Relaxed point defects in GeSn2O6 (P42/mnm)

Each is one defect in a periodic cell, named by the atoms that it adds and removes. Nearby atoms may have rearranged, and its site needn't be the most stable one. Unless it was free, the lattice is the bulk crystal's, which may come from another functional.

One interstitial Sn atom (Ge10O60Sn21, charge +2), loosely relaxed in r2SCAN:
91
Lattice="0 4.6469 9.2625 9.2939 4.6469 0 -4.6469 9.2939 0" pbc="T T T"
Ge -0.014 0.033 0.006
O 1.587 1.321 0.004
O -1.422 3.336 0.001
O 3.316 3.293 0.004
Ge -0.116 4.714 0.012
O -1.53 7.626 0.01
O 5.889 10.583 0.008
O 5.538 3.77 1.447
O 0.808 3.863 1.438
O 3.802 5.504 1.407
O 8.488 5.61 1.429
O 5.385 8.328 1.41
O -3.718 8.493 1.447
O -0.957 5.508 1.492
Sn 6.951 6.986 1.531
O 3.739 10.163 1.459
Sn 2.304 6.793 1.617
Sn -2.479 6.851 1.605
Sn 2.421 11.726 1.58
Sn 2.279 2.568 1.65
O 1.003 8.347 1.695
O -1.004 10.389 1.79
Sn -0.081 4.66 3.141
Sn 4.688 4.674 3.086
Sn 4.589 9.234 3.082
O 1.469 10.769 3.146
Sn 4.685 14.026 3.097
O 1.419 6.028 3.24
O 6.113 6.098 3.157
O -1.497 7.842 3.151
O 3.191 7.778 3.176
O 7.818 7.848 3.17
Sn -0.023 9.319 3.168
O 6.027 10.693 3.237
O -3.28 10.904 3.213
O 3.255 12.551 3.194
O 3.156 3.357 3.269
O 3.697 5.667 4.6
Ge 2.303 6.988 4.627
Ge 6.967 6.973 4.624
O 0.908 8.322 4.648
O 5.615 8.311 4.61
O 3.68 10.255 4.593
Ge 2.333 11.598 4.591
Ge 6.951 11.651 4.633
O 0.987 12.97 4.599
O 5.618 13.007 4.615
O 3.649 14.908 4.633
O 0.937 3.736 4.677
O -1.005 5.66 4.656
O -1.027 10.308 4.658
Ge -2.359 11.684 4.67
O 7.88 7.922 6.041
O 3.155 7.995 5.999
O -3.294 10.722 6.046
O 1.431 10.667 6.007
O 3.237 12.383 6.046
O 6.124 6.123 6.081
O 1.401 6.212 6.08
O -1.501 7.877 6.099
Sn 4.689 9.317 6.125
O 6.086 10.771 6.089
O -1.495 12.498 6.142
Sn -0.007 13.958 6.084
Sn 0.019 4.738 6.189
Sn -0.077 9.314 6.165
Sn 4.579 13.889 6.152
O 3.669 5.753 7.472
O 1.032 13.001 7.545
Sn 2.291 7.217 7.627
Sn 2.323 11.446 7.621
Sn -2.486 11.497 7.682
Sn 6.94 11.64 7.725
Sn 2.417 16.372 7.653
O -0.811 5.621 7.845
O 5.538 8.421 7.781
O 0.804 8.497 7.846
O 3.803 10.139 7.823
O -0.959 10.161 7.799
O 5.381 12.986 7.837
O -3.72 13.143 7.832
O 3.737 14.811 7.784
Ge 4.713 9.265 9.246
O 6.038 10.615 9.257
O 1.277 10.7 9.252
O 2.927 12.748 9.256
Ge 1.173 13.687 9.255
Ge 4.583 13.944 9.255
Sn -1.238 14.204 9.258
O 1.565 15.443 9.251
O 3.346 17.299 9.252

One interstitial Sn atom (Ge10O60Sn21, charge +3, atomic moments summing to 0.9 μB), loosely relaxed in r2SCAN:
91
Lattice="0 4.6469 9.2625 9.2939 4.6469 0 -4.6469 9.2939 0" pbc="T T T"
O 1.301 1.654 0.005
O -1.284 3.235 0.007
O 3.429 3.281 0.005
Ge -0.001 4.649 0.005
Ge 4.741 4.674 0.005
Ge 8.862 4.662 0.006
O 6.032 6.045 0.008
O 1.283 6.062 0.004
O -1.303 7.643 0.004
O 3.26 7.899 0.004
Sn -2.325 9.295 0.008
Ge 0.431 9.281 0
Ge 4.55 9.27 0.007
O 5.863 10.663 0.007
O 1.385 10.757 0.008
O 3.261 12.481 0.004
O -3.694 8.509 1.359
O -0.962 10.087 1.363
O 5.593 3.81 1.469
O 0.931 3.895 1.467
O -0.931 5.411 1.469
O 3.775 5.459 1.451
O 8.326 5.504 1.506
O 0.96 8.434 1.5
O 5.522 8.484 1.451
O 3.703 10.13 1.474
Sn 2.409 2.587 1.611
Sn -2.413 6.715 1.614
Sn 2.346 6.888 1.558
Sn 6.948 7.055 1.562
Sn 2.327 11.618 1.618
Sn -0.004 4.649 3.13
Sn 4.722 4.69 3.112
O -1.489 7.803 3.118
Sn -0.034 9.248 3.115
Sn 4.582 9.252 3.119
O -3.182 10.819 3.118
Sn 4.678 13.992 3.121
O 1.419 6.1 3.194
O 6.07 6.177 3.183
O 3.225 7.763 3.179
O 7.895 7.826 3.193
O 1.377 10.753 3.188
O 3.262 12.476 3.194
O 6 10.731 3.264
O -1.343 12.507 3.26
O -0.978 5.633 4.646
O 3.648 5.566 4.648
Ge 2.329 6.945 4.628
Ge -2.329 6.999 4.648
Ge 6.973 6.99 4.635
O 0.979 8.31 4.629
O 5.671 8.371 4.634
O -1.022 10.224 4.623
O 3.622 10.221 4.64
Ge -2.324 11.619 4.637
Ge 2.319 11.601 4.638
O 1.017 12.997 4.644
O 5.646 13.024 4.626
O 3.627 14.888 4.629
O 1.023 3.721 4.652
O 3.296 7.858 6.01
O -3.307 10.733 6.014
O 6.031 6.115 6.08
O -1.419 7.844 6.081
O 7.916 7.836 6.085
Sn 0.004 9.294 6.144
O 1.399 10.764 6.08
O 6.068 10.828 6.095
O 3.223 12.413 6.091
Sn 0.034 4.693 6.161
O 1.489 6.139 6.157
Sn 4.71 9.342 6.155
O -1.469 12.422 6.157
Sn -0.031 13.892 6.153
Sn 4.57 13.902 6.16
Sn 2.412 7.23 7.66
Sn -2.412 11.358 7.663
Sn 2.345 11.535 7.712
Sn 6.944 11.703 7.717
Sn 2.32 16.267 7.656
O 0.929 8.533 7.805
O 5.588 8.46 7.799
O -0.933 10.051 7.806
O 3.769 10.104 7.824
O 8.33 10.158 7.772
O 0.969 13.085 7.765
O 5.518 13.135 7.823
O 3.699 14.78 7.805
O -3.692 13.154 7.918
O -0.951 14.725 7.92

O in place of one Ge atom (Ge9O61Sn20, charge -2), loosely relaxed in r2SCAN:
90
Lattice="0 4.6469 9.2625 9.2939 4.6469 0 -4.6469 9.2939 0" pbc="T T T"
O 3.354 3.341 0.014
Ge -0.009 4.663 0.004
Ge 4.645 4.676 0.003
O 1.355 6.035 0.002
O 5.933 6.081 0.018
O -1.311 7.91 0
O 3.287 7.959 0.005
Ge -0.025 9.286 0.004
O 1.357 10.666 0.006
O 5.593 3.847 1.445
O -0.9 5.537 1.444
O 5.5 8.43 1.447
Sn 2.272 2.311 1.514
O 0.872 3.842 1.473
O 3.766 5.545 1.465
Sn -2.356 6.994 1.548
Sn 2.323 6.982 1.549
O 0.9 8.438 1.452
O -0.853 10.172 1.454
O 3.769 10.199 1.45
Sn 6.977 7 1.571
Sn 2.317 11.635 1.551
O 5.516 12.944 1.577
O 8.462 5.775 1.709
Sn 4.685 13.933 3.028
Sn -0.037 4.688 3.106
Sn 4.639 4.66 3.088
Sn -0.005 9.282 3.088
Sn 4.663 9.298 3.098
O -1.413 12.48 3.14
O 1.428 6.13 3.188
O 6.018 6.157 3.204
O -1.377 7.778 3.219
O 3.196 7.859 3.19
O 7.745 7.975 3.225
O -3.121 10.71 3.196
O 1.434 10.747 3.175
O 6.165 10.662 3.226
O 3.173 12.5 3.186
O 0.995 3.663 4.57
O 3.638 5.602 4.635
Ge 6.968 6.974 4.615
O 0.989 8.357 4.645
O -0.94 10.239 4.63
O 3.664 10.268 4.623
Ge -2.296 11.6 4.602
Ge 2.317 11.631 4.623
O 0.966 12.988 4.618
O 5.625 12.957 4.637
O 3.671 14.91 4.612
O -0.935 5.601 4.716
Ge -2.312 6.954 4.65
Ge 2.307 6.982 4.652
O 5.568 8.319 4.668
O 6.058 6.07 6.042
O -3.159 10.7 6.045
O -1.388 12.434 6.039
O 1.424 6.127 6.089
O -1.429 7.819 6.123
O 3.194 7.85 6.104
O 7.836 7.799 6.062
O 1.447 10.764 6.081
O 6.051 10.773 6.084
O 3.19 12.507 6.073
Sn 4.64 13.965 6.129
Sn 0.085 4.55 6.187
Sn -0.001 9.301 6.186
Sn 4.623 9.31 6.174
Sn -0.026 13.919 6.162
O 8.111 9.936 7.717
Sn -2.338 11.624 7.713
Sn 2.323 11.64 7.722
Sn 6.894 11.653 7.731
O -3.659 13.036 7.679
Sn 2.251 16.22 7.66
Sn 2.322 6.971 7.752
O 0.902 8.484 7.814
O 5.541 8.455 7.805
O -0.879 10.186 7.81
O 3.773 10.204 7.804
O 0.893 13.089 7.806
O 5.475 13.086 7.789
O -0.83 14.833 7.798
O 3.741 14.816 7.794
O 8.275 9.374 9.08
O 3.338 17.158 9.143
O 1.405 6.11 9.241
O -1.37 7.942 9.23
O 6.021 15.255 9.249
Ge 4.642 13.971 9.253

O in place of one Ge atom (Ge9O61Sn20, charge -4), loosely relaxed in r2SCAN:
90
Lattice="0 4.6469 9.2625 9.2939 4.6469 0 -4.6469 9.2939 0" pbc="T T T"
O -1.399 3.345 0.001
Ge -0.022 4.661 0.023
Ge 4.641 4.651 0.017
O 1.35 6.015 0.02
O 5.883 6.075 0.049
O -1.338 7.911 0.015
O 3.27 7.933 0.014
Ge -0.038 9.279 0.018
Ge 4.654 9.281 0
O 1.314 10.564 0.014
O 6.034 10.575 0
O 3.209 12.444 0.026
O 1.462 1.399 0.083
Sn 2.328 2.337 1.542
O 0.858 3.822 1.489
O 5.504 3.764 1.476
O 3.749 5.523 1.492
O -0.88 5.553 1.475
O 0.862 8.372 1.48
O 5.516 8.387 1.468
O 3.774 10.104 1.486
O -0.846 10.157 1.5
Sn 2.337 11.597 1.54
O 8.364 5.627 1.604
Sn -2.358 6.976 1.56
Sn 2.32 6.962 1.56
Sn 6.989 6.958 1.57
O 5.512 12.903 1.604
Sn 4.64 13.94 2.991
Sn 4.672 4.639 3.101
Sn -0.033 4.676 3.135
Sn 0.006 9.261 3.112
Sn 4.683 9.269 3.114
O 3.2 3.221 3.183
O 1.459 6.095 3.202
O 6.05 6.132 3.231
O -1.406 7.798 3.225
O 3.182 7.864 3.203
O 7.76 7.943 3.238
O 6.18 10.631 3.236
O -3.154 10.727 3.201
O 1.458 10.701 3.187
O 3.146 12.486 3.209
O 0.943 3.646 4.616
O 3.748 5.641 4.616
O 3.681 10.249 4.64
O -0.922 10.285 4.618
Ge -2.333 11.612 4.622
Ge 2.321 11.609 4.63
O 5.548 12.923 4.593
O 3.683 14.911 4.637
O -0.928 5.648 4.706
Ge 2.356 6.969 4.657
Ge 6.976 6.957 4.66
O 0.949 8.297 4.683
O 5.557 8.285 4.686
Ge 6.954 11.624 4.652
O 0.961 12.961 4.651
O 1.635 5.968 6.005
O -1.412 12.456 6.049
O 7.816 7.842 6.084
O 3.167 7.857 6.135
O -1.621 8.01 6.067
O -3.145 10.669 6.056
O 1.448 10.729 6.078
O 6.069 10.745 6.084
O 3.184 12.483 6.088
Sn 4.663 13.916 6.138
O 1.457 15.362 6.122
Sn 0.025 4.612 6.244
Sn -0.045 9.31 6.192
Sn 4.621 9.285 6.204
Sn -0.021 13.944 6.185
O -0.283 6.276 7.392
Sn -2.365 11.64 7.722
Sn 2.305 11.616 7.728
Sn 6.959 11.599 7.739
O -3.734 12.997 7.696
Sn 2.204 6.894 7.757
O 5.51 8.433 7.82
O 0.917 8.527 7.814
O -0.877 10.216 7.828
O 3.763 10.204 7.814
O 0.847 13.026 7.806
O 5.489 13.025 7.808
O -0.876 14.805 7.814
O 3.77 14.76 7.79
Sn 2.335 16.26 7.761
O 8.036 9.887 8.041
O 3.313 7.988 9.257

O in place of one Ge atom (Ge9O61Sn20, charge -1, atomic moments summing to 0.9 μB), loosely relaxed in r2SCAN:
90
Lattice="0 4.6469 9.2625 9.2939 4.6469 0 -4.6469 9.2939 0" pbc="T T T"
O 3.341 3.342 0.01
Ge -0.003 4.664 0.001
Ge 4.638 4.666 0.003
O 1.352 6.041 0.006
O 5.975 6.037 0.009
O 3.284 7.978 0.007
Ge -0.026 9.286 0.003
O 1.383 10.698 0.012
O -0.909 5.533 1.435
O 0.904 8.453 1.449
O 5.484 8.451 1.444
Sn 2.284 2.311 1.508
O 0.871 3.83 1.461
O 5.571 3.832 1.457
O 3.776 5.556 1.459
Sn -2.36 6.997 1.548
Sn 2.325 6.992 1.548
O -0.845 10.178 1.451
O 3.768 10.229 1.455
Sn 6.929 7.018 1.561
Sn 2.29 11.627 1.593
O 5.504 12.955 1.56
O 8.345 5.657 1.664
Sn 4.693 13.906 3.045
Sn -0.03 4.689 3.081
Sn 4.626 4.661 3.092
Sn -0.01 9.276 3.091
Sn 4.648 9.313 3.105
O -1.419 12.469 3.142
O 1.428 6.133 3.182
O 6.01 6.162 3.197
O -1.39 7.781 3.218
O 3.195 7.866 3.192
O 7.782 7.926 3.197
O -3.156 10.716 3.179
O 1.426 10.739 3.204
O 6.155 10.673 3.225
O 3.175 12.493 3.203
O 0.997 3.663 4.552
O 3.63 5.601 4.637
Ge 2.305 6.985 4.65
Ge 6.96 6.975 4.607
O 0.983 8.354 4.643
O -0.961 10.225 4.63
O 3.669 10.28 4.642
Ge -2.302 11.594 4.597
Ge 2.31 11.635 4.644
O 0.961 12.993 4.621
O 3.671 14.91 4.593
O -0.94 5.587 4.693
O 5.582 8.333 4.658
Ge 6.984 11.594 4.656
O 5.626 12.944 4.659
O 6.06 6.072 6.031
O -3.172 10.708 6.043
O -1.394 12.433 6.04
Sn 0.085 4.549 6.143
O 1.411 6.128 6.089
O -1.413 7.797 6.133
O 3.19 7.846 6.103
O 7.834 7.809 6.06
O 6.102 10.733 6.113
O 1.439 10.771 6.093
O 3.184 12.521 6.085
Sn 4.629 13.976 6.134
Sn 0.003 9.299 6.182
Sn 4.622 9.305 6.178
Sn -0.03 13.921 6.164
O -3.651 13.041 7.642
Sn 2.24 16.226 7.649
Sn -2.327 11.615 7.709
Sn 2.324 11.644 7.731
Sn 6.887 11.676 7.743
Sn 2.315 6.968 7.751
O 5.528 8.443 7.802
O 0.9 8.482 7.815
O 8.181 9.914 7.823
O -0.887 10.17 7.81
O 3.783 10.214 7.809
O 0.898 13.105 7.813
O 5.466 13.1 7.797
O -0.823 14.845 7.804
O 3.746 14.856 7.796
O 8.628 9.259 9.012
O 1.393 6.105 9.246
O -1.367 7.93 9.244
O 6.004 15.28 9.246
O 3.253 17.289 9.169
O -1.321 12.563 9.259
Ge 4.626 13.994 9.255

O in place of one Ge atom (Ge9O61Sn20, charge -3, atomic moments summing to 0.9 μB), loosely relaxed in r2SCAN:
90
Lattice="0 4.6469 9.2625 9.2939 4.6469 0 -4.6469 9.2939 0" pbc="T T T"
O 1.458 1.431 -0.001
O -1.408 3.346 0.008
O 3.335 3.35 0.018
Ge -0.011 4.654 0.013
Ge 4.65 4.669 0.025
O 1.36 6.007 0.009
O 5.878 6.114 0.045
O -1.324 7.904 0.005
O 3.282 7.941 0.019
Ge -0.031 9.278 0.013
Ge 4.636 9.32 0.013
O 1.305 10.589 0.018
O 6.028 10.594 0.007
O 3.237 12.439 0.027
Sn 2.295 2.306 1.527
O 0.857 3.812 1.477
O 5.529 3.809 1.477
O 3.749 5.534 1.49
O -0.879 5.554 1.459
O 0.871 8.385 1.473
O 5.518 8.413 1.47
O -0.866 10.146 1.485
O 3.76 10.125 1.494
Sn 2.322 11.617 1.541
O 8.348 5.624 1.586
Sn -2.35 6.987 1.567
Sn 2.321 6.97 1.56
Sn 6.978 6.968 1.592
O -3.725 8.312 1.599
Sn 4.639 13.938 2.98
Sn 4.649 4.648 3.104
Sn -0.034 4.68 3.11
Sn 0.004 9.267 3.101
Sn 4.674 9.284 3.117
O 1.445 6.105 3.2
O 6.023 6.15 3.242
O -1.373 7.774 3.24
O 3.197 7.85 3.207
O 7.772 7.939 3.238
O 6.179 10.645 3.246
O -3.158 10.724 3.198
O 1.445 10.722 3.185
O -1.424 12.478 3.159
O 3.166 12.476 3.209
O 0.998 3.656 4.566
O 3.69 5.611 4.64
O -0.93 10.253 4.629
O 3.683 10.257 4.647
Ge -2.302 11.593 4.611
Ge 2.326 11.615 4.629
O 5.589 12.946 4.62
O 0.967 12.971 4.64
O 3.671 14.906 4.612
O -0.918 5.613 4.728
Ge 2.336 6.972 4.655
Ge 6.971 6.965 4.658
O 0.98 8.329 4.664
O 5.581 8.315 4.688
Ge 6.97 11.62 4.66
O -3.152 10.685 6.047
O -1.406 12.453 6.048
O 1.524 6.076 6.059
O 7.848 7.819 6.071
O -1.511 7.908 6.107
O 3.198 7.86 6.116
O 1.454 10.74 6.086
O 6.081 10.765 6.114
O 3.191 12.492 6.084
Sn 4.639 13.954 6.128
O 1.448 15.378 6.116
Sn 0.116 4.545 6.178
Sn -0.009 9.302 6.19
Sn 4.639 9.304 6.202
Sn 0.001 13.928 6.181
O -0.478 5.982 7.634
Sn -2.356 11.633 7.721
Sn 2.322 11.63 7.729
O -3.746 12.973 7.695
Sn 2.329 6.959 7.759
O 5.511 8.437 7.825
O 0.881 8.456 7.813
O -0.876 10.196 7.82
O 3.765 10.2 7.816
Sn 6.891 11.684 7.764
O 0.867 13.036 7.811
O 5.467 13.085 7.803
O -0.856 14.801 7.799
O 3.75 14.774 7.793
Sn 2.335 16.265 7.758
O 7.796 9.695 7.949

O in place of one Ge atom (Ge9O61Sn20, charge +1, atomic moments summing to 0.8 μB), loosely relaxed in r2SCAN:
90
Lattice="0 4.6469 9.2625 9.2939 4.6469 0 -4.6469 9.2939 0" pbc="T T T"
O 3.347 3.285 0.004
Ge -0.004 4.671 0
O 1.358 6.027 0.002
O -1.305 7.881 0.002
O 3.286 7.972 0.005
Ge -0.027 9.251 0.002
O 1.357 10.7 0.005
O 0.882 3.78 1.431
O 5.629 3.86 1.419
O -0.905 5.512 1.441
O 0.912 8.46 1.448
O -0.881 10.146 1.438
O 3.76 10.263 1.444
Sn 2.335 2.325 1.544
O 3.767 5.518 1.45
Sn -2.359 6.992 1.548
Sn 2.332 6.984 1.543
Sn 6.875 7.073 1.545
O -3.724 8.41 1.515
O 5.46 8.495 1.453
Sn 2.235 11.573 1.608
O 8.49 5.831 1.748
Sn 0.003 4.668 3.07
Sn 4.649 4.664 3.088
Sn -0.015 9.254 3.097
Sn 4.62 9.337 3.116
Sn 4.749 13.851 3.093
O 1.438 6.119 3.17
O 6.024 6.163 3.169
O -1.38 7.753 3.22
O 3.199 7.864 3.182
O 7.833 7.876 3.171
O -3.141 10.715 3.184
O 1.409 10.729 3.224
O 6.136 10.697 3.22
O -1.377 12.458 3.153
O 3.178 12.489 3.169
O 1.023 3.649 4.542
O 3.639 5.596 4.628
Ge 2.314 6.975 4.633
Ge 6.969 6.968 4.594
O 0.993 8.341 4.646
O 5.614 8.347 4.637
O -0.966 10.201 4.64
Ge -2.285 11.574 4.612
O 0.975 12.994 4.617
O 3.678 14.892 4.58
O -0.93 5.54 4.7
Ge -2.278 6.92 4.658
O 3.674 10.292 4.652
Ge 2.313 11.643 4.65
O 5.651 12.936 4.695
O 6.041 6.064 6.002
O -1.395 12.417 6.049
Sn 0.131 4.502 6.141
O 1.426 6.122 6.089
O -1.377 7.775 6.123
O 3.224 7.849 6.083
O 7.844 7.791 6.07
O -3.194 10.733 6.06
O 6.117 10.733 6.121
O 1.445 10.764 6.099
O 3.191 12.52 6.09
Sn 4.612 13.995 6.142
Sn 0.023 9.291 6.19
Sn 4.656 9.305 6.173
Sn -0.044 13.904 6.157
Sn 2.199 16.175 7.623
Sn 2.36 6.986 7.709
Sn -2.339 11.627 7.719
Sn 2.327 11.639 7.729
Sn 6.872 11.746 7.717
O -3.621 13.133 7.724
O 0.888 8.418 7.839
O 5.579 8.459 7.825
O -0.89 10.154 7.811
O 3.772 10.175 7.807
O 0.905 13.116 7.808
O 5.451 13.137 7.799
O -0.866 14.812 7.816
O 3.735 14.875 7.813
O 8.187 9.951 7.871
O 7.927 9.342 9.078
O 3.454 17.309 9.06
O 1.287 6.117 9.239
O -1.377 7.928 9.245
Ge 4.632 9.321 9.259
O 5.935 10.745 9.259
Ge 4.607 14.012 9.258
O 5.993 15.294 9.253

O in place of one Sn atom (Ge10O61Sn19, charge -2), loosely relaxed in r2SCAN:
90
Lattice="0 4.6469 9.2625 9.2939 4.6469 0 -4.6469 9.2939 0" pbc="T T T"
Ge 4.639 4.627 0.008
Ge -0.027 4.684 0.014
O 1.349 6.04 0.016
O 3.296 7.957 0.013
Ge 0.007 9.309 0.011
O 1.379 10.656 0.015
O 3.288 3.282 0.066
Ge -4.619 9.289 0.065
O 8.43 5.631 1.26
O -3.799 8.388 1.382
O 5.518 8.397 1.442
O 3.793 10.205 1.44
O 0.854 3.802 1.45
O 5.561 3.808 1.466
O 3.768 5.533 1.452
O -0.891 5.57 1.453
Sn 7.005 6.929 1.523
O 0.908 8.452 1.464
O -0.86 10.179 1.457
Sn 2.378 11.686 1.531
Sn 2.211 2.241 1.604
Sn 2.331 6.983 1.558
Sn -2.382 7.058 1.555
Sn -0.032 4.664 3.085
Sn 4.629 4.652 3.092
Sn 0.001 9.315 3.095
Sn 4.66 9.321 3.068
O 3.229 3.214 3.165
O 1.445 6.117 3.19
O 6.012 6.151 3.173
O -1.367 7.804 3.186
O 7.822 7.831 3.196
O 3.211 7.863 3.189
O 6.166 10.675 3.172
O 1.508 10.787 3.176
O -3.202 10.763 3.256
O 3.185 12.583 3.296
O 3.711 14.082 3.379
O 0.981 3.739 4.625
O -0.961 5.603 4.647
O 3.667 5.63 4.64
Ge -2.312 6.969 4.638
Ge 2.322 6.985 4.644
Ge 6.866 7.02 4.607
O 1.008 8.368 4.633
O 5.575 8.356 4.639
O 3.685 10.284 4.629
Ge -2.346 11.607 4.596
O 3.5 14.722 4.632
O -0.909 10.28 4.652
Ge 2.303 11.618 4.694
O 5.697 12.85 4.663
O 0.961 12.992 4.657
O 7.875 7.763 6.028
O 1.456 6.131 6.101
O 6.041 6.121 6.07
O -1.375 7.801 6.12
O 3.205 7.87 6.092
O 1.45 10.743 6.117
O 6.156 10.661 6.125
O -3.213 10.753 6.072
O -1.462 12.493 6.072
O 3.206 12.481 6.108
Sn 4.786 13.824 6.075
Sn 0.015 4.642 6.174
Sn 0.007 9.283 6.187
Sn 4.643 9.322 6.19
Sn -0.033 13.941 6.18
Sn -2.335 11.623 7.72
Sn 2.331 11.641 7.748
Sn 7.013 11.575 7.741
O 3.808 14.762 7.735
Sn 2.347 16.215 7.699
Sn 2.347 7.01 7.752
O 5.503 8.381 7.811
O 0.895 8.458 7.837
O 3.736 10.147 7.826
O 8.441 10.137 7.788
O -0.856 10.208 7.797
O 5.542 13.012 7.804
O -3.766 13.055 7.789
O 0.895 13.097 7.808
O -0.855 14.841 7.816
O 1.406 6 9.226
O -1.394 8.015 9.24
O 5.953 10.654 9.242
O -1.314 12.585 9.244
Ge 4.685 13.934 9.226
O 6.036 15.255 9.24
O 3.277 17.212 9.212

O in place of one Sn atom (Ge10O61Sn19, charge -4), loosely relaxed in r2SCAN:
90
Lattice="0 4.6469 9.2625 9.2939 4.6469 0 -4.6469 9.2939 0" pbc="T T T"
O 3.29 3.25 0.036
Ge 0.018 9.291 0.004
O 1.347 10.656 0.04
Ge 4.622 13.934 0.093
O 8.365 5.534 1.345
O 5.538 3.778 1.436
O -0.863 5.55 1.441
O 3.73 5.474 1.44
O -3.736 8.419 1.359
O 0.901 8.416 1.44
O 5.532 8.384 1.378
O 3.787 10.133 1.375
O 0.862 3.764 1.462
Sn 7.012 6.912 1.533
Sn 2.331 6.958 1.513
O -0.912 10.124 1.46
Sn 2.251 2.253 1.563
Sn -2.378 7.04 1.551
Sn 2.418 11.671 1.58
Sn 4.671 9.289 3.014
Sn -0.037 4.633 3.09
Sn 4.672 4.624 3.076
O 5.947 6.19 3.133
Sn -0.002 9.273 3.093
O 6.194 10.633 3.144
O 1.433 6.091 3.155
O -1.341 7.762 3.17
O 3.207 7.822 3.15
O 7.776 7.881 3.189
O 1.424 10.697 3.152
O -1.433 12.468 3.155
O 3.187 12.457 3.219
O -3.071 10.641 3.318
O 4.832 15.106 3.82
O 1.007 3.722 4.633
O -0.928 5.595 4.642
O 3.628 5.571 4.602
Ge -2.293 6.923 4.641
Ge 2.322 6.949 4.615
Ge 6.879 6.989 4.638
O 1.002 8.312 4.628
O 5.59 8.351 4.587
O 3.688 10.174 4.602
Ge 2.379 11.609 4.586
O 5.752 12.79 4.646
O 0.901 12.938 4.648
O -0.908 10.265 4.661
Ge -2.267 11.654 4.676
O 2.978 14.73 4.993
Sn 4.662 13.998 5.723
O 3.287 12.393 6.041
O 1.452 6.091 6.088
O -1.321 7.761 6.112
O 3.192 7.827 6.078
O 7.801 7.875 6.09
O 6.189 10.603 6.116
O 1.467 10.724 6.063
O -3.149 10.769 6.092
O -1.416 12.52 6.111
Sn -0.015 4.635 6.205
O 5.734 6.38 6.192
Sn 0.029 9.274 6.176
Sn 4.67 9.257 6.165
Sn 0.016 13.98 6.169
Sn 2.334 6.965 7.732
Sn -2.33 11.62 7.736
Sn 2.367 11.626 7.667
Sn 6.955 11.628 7.711
O 5.526 13.076 7.67
O 3.79 14.773 7.703
Sn 2.334 16.195 7.715
O 0.912 8.439 7.828
O 5.521 8.412 7.845
O 3.729 10.102 7.794
O -0.848 10.185 7.788
O 8.427 10.175 7.82
O -3.757 13.07 7.802
O 0.939 13.109 7.787
O -0.921 14.763 7.839
Ge 4.687 13.913 9.129
O 1.351 6.029 9.241
O -1.373 7.989 9.238
O 1.36 10.663 9.232
O 5.927 10.686 9.232
O -1.274 12.535 9.243
O 3.312 12.55 9.226
O 6.045 15.252 9.237
O 3.285 17.188 9.219
Ge -0.021 9.316 9.26
Ge 4.645 9.275 9.255

O in place of one Sn atom (Ge10O61Sn19, charge -1, atomic moments summing to 0.9 μB), loosely relaxed in r2SCAN:
90
Lattice="0 4.6469 9.2625 9.2939 4.6469 0 -4.6469 9.2939 0" pbc="T T T"
O -1.369 3.311 0
Ge 4.632 4.625 0.01
Ge -0.02 4.679 0.022
O 1.344 6.043 0.024
O 3.294 7.965 0.014
Ge -4.603 9.258 0.047
Ge 0 9.306 0.007
O 3.282 3.283 0.063
O 8.417 5.615 1.311
O -3.82 8.39 1.401
O 3.782 10.216 1.436
O 0.858 3.8 1.456
O 5.551 3.802 1.462
O 3.777 5.543 1.455
O -0.904 5.554 1.454
Sn 6.953 6.967 1.535
O 5.499 8.418 1.452
O 0.911 8.465 1.464
O -0.854 10.187 1.455
Sn 2.347 11.664 1.496
Sn 2.222 2.247 1.607
Sn 2.33 6.99 1.561
Sn -2.382 7.057 1.558
Sn 4.621 4.647 3.093
Sn -0.023 4.669 3.086
Sn -0.002 9.32 3.096
Sn 4.637 9.347 3.073
O 3.224 3.213 3.169
O 1.447 6.123 3.193
O 6.048 6.118 3.177
O -1.375 7.808 3.187
O 7.815 7.839 3.193
O 3.209 7.874 3.191
O 6.149 10.692 3.177
O -3.205 10.754 3.25
O 1.527 10.815 3.177
O 3.146 12.655 3.25
O 3.952 13.945 3.372
O 3.575 14.665 4.521
O 0.981 3.737 4.623
O -0.963 5.599 4.648
O 3.676 5.641 4.641
Ge -2.304 6.962 4.638
Ge 2.321 6.993 4.645
Ge 6.849 7.055 4.594
O 1.007 8.378 4.631
O 5.554 8.363 4.635
O 3.684 10.319 4.633
Ge -2.351 11.604 4.596
O -0.909 10.28 4.652
Ge 2.29 11.629 4.707
O 5.696 12.851 4.692
O 0.951 12.983 4.656
O 6.092 6.085 6.034
O 7.885 7.757 6.008
O 1.451 6.135 6.102
O -1.377 7.796 6.12
O 3.196 7.877 6.095
O 1.449 10.745 6.125
O 6.155 10.658 6.122
O -3.222 10.753 6.071
O -1.465 12.488 6.073
O 3.196 12.499 6.112
Sn 4.782 13.829 6.109
Sn 0.023 4.644 6.174
Sn 0.004 9.282 6.189
Sn 4.627 9.333 6.194
Sn -0.036 13.94 6.178
Sn -2.329 11.613 7.719
Sn 7.008 11.571 7.735
O 3.806 14.771 7.734
Sn 2.342 16.225 7.678
Sn 2.338 7.007 7.754
O 5.499 8.383 7.803
O 0.891 8.455 7.842
O 8.439 10.131 7.812
O -0.872 10.181 7.811
O 3.743 10.161 7.836
Sn 2.324 11.644 7.756
O -3.763 13.047 7.785
O 5.552 13.02 7.822
O 0.882 13.093 7.807
O -0.861 14.845 7.811
O 1.38 5.999 9.24
O -1.328 12.588 9.25
Ge 4.674 13.946 9.232
O 1.373 15.3 9.247
O 6.025 15.268 9.248
O 3.272 17.22 9.206
O 5.975 10.644 9.254
